Relaxed point defects in Mn3Nb8O16 (Cm)

Each is one defect in a periodic cell, named by the atoms that it adds and removes. Nearby atoms may have rearranged, and its site needn't be the most stable one. Unless it was free, the lattice is the bulk crystal's, which may come from another functional.

One O vacancy (Mn12Nb32O63, net moment 0.7 μB), relaxed in r2SCAN:
107
Lattice="-2.6988 5.8684 -9.6128 2.6988 5.8684 9.6128 6.2048 0 -19.3007" pbc="T T T"
O 3.655 4.467 -24.485
O 3.655 7.27 -24.485
Nb 4.266 4.368 -22.495
Nb 4.266 7.369 -22.495
O 2.873 5.868 -22.122
O 5.307 5.868 -21.369
O 5.28 2.952 -21.332
O 5.28 8.785 -21.332
Nb 3.592 2.965 -20.054
Nb 3.616 5.868 -20.099
Nb 3.592 8.772 -20.054
O 2.105 4.467 -19.662
O 2.105 7.27 -19.662
Mn 0.448 5.868 -19.344
O 4.489 4.405 -18.819
O 4.489 7.332 -18.819
Nb 2.722 4.378 -17.676
Nb 2.722 7.359 -17.676
O 1.32 5.868 -17.296
Mn 5.449 4.143 -16.891
Mn 5.449 7.594 -16.891
O 3.723 2.95 -16.502
O 3.751 5.868 -16.536
O 3.723 8.787 -16.502
Nb 2.05 5.868 -15.284
Nb 2.018 2.963 -15.242
Nb 2.018 8.774 -15.242
O 6.356 4.363 -14.936
O 6.356 7.374 -14.936
O 0.539 4.468 -14.835
O 0.539 7.269 -14.835
Mn -1.12 5.868 -14.487
O 2.919 4.403 -14.009
O 2.919 7.334 -14.009
Nb 7.039 4.417 -12.91
Nb 7.039 7.32 -12.91
Nb 1.166 4.365 -12.847
Nb 1.166 7.372 -12.847
O -0.222 5.868 -12.456
O 5.475 5.868 -12.459
O 5.564 2.98 -12.431
O 5.564 8.757 -12.431
Mn 3.898 4.155 -12.086
Mn 3.898 7.582 -12.086
O 2.186 2.946 -11.7
O 2.215 5.868 -11.726
O 7.923 5.868 -11.661
O 2.186 8.791 -11.7
Nb 6.178 5.868 -10.472
Nb 0.506 2.959 -10.399
Nb 0.534 5.868 -10.438
Nb 0.506 8.778 -10.399
O 4.792 4.356 -10.098
O 4.792 7.381 -10.098
O -0.979 4.468 -10.001
O -0.979 7.269 -10.001
Mn -2.659 5.868 -9.678
O 7.199 4.457 -9.317
O 7.199 7.279 -9.317
O 1.408 4.406 -9.145
O 1.408 7.331 -9.145
Nb 5.479 4.388 -8.1
Nb 5.479 7.349 -8.1
Nb -0.372 4.369 -8.015
Nb -0.372 7.368 -8.015
O 4.002 2.977 -7.634
O -1.77 5.868 -7.644
O 4.002 8.76 -7.634
Mn 2.336 4.122 -7.209
Mn 2.336 7.615 -7.209
O 0.645 2.952 -6.851
O 0.658 5.868 -6.884
O 6.344 5.868 -6.853
O 0.645 8.785 -6.851
Nb 4.574 5.868 -5.695
Nb -1.058 2.965 -5.575
Nb -1.039 5.868 -5.622
Nb -1.058 8.772 -5.575
O 3.207 4.369 -5.306
O 3.207 7.368 -5.306
Mn 7.367 5.868 -4.965
O 5.621 4.457 -4.54
O 5.621 7.28 -4.54
O -0.172 4.409 -4.339
O -0.172 7.328 -4.339
Nb 3.929 4.413 -3.272
Nb 3.929 7.324 -3.272
O 2.466 2.982 -2.775
O 2.382 5.868 -2.816
O 2.466 8.755 -2.775
Mn 0.787 4.151 -2.401
Mn 0.787 7.585 -2.401
O 4.835 5.868 -2.041
Nb 3.102 5.868 -0.84
O 1.711 4.362 -0.454
O 1.711 7.375 -0.454
O 4.11 4.453 0.326
O 4.11 7.284 0.326
Nb 2.402 4.418 1.564
Nb 2.402 7.319 1.564
O 0.926 2.983 2.045
O 0.847 5.868 2.01
O 0.926 8.754 2.045
O 3.287 5.868 2.812
Nb 1.541 5.868 3.994
O 2.544 4.45 5.159
O 2.544 7.287 5.159
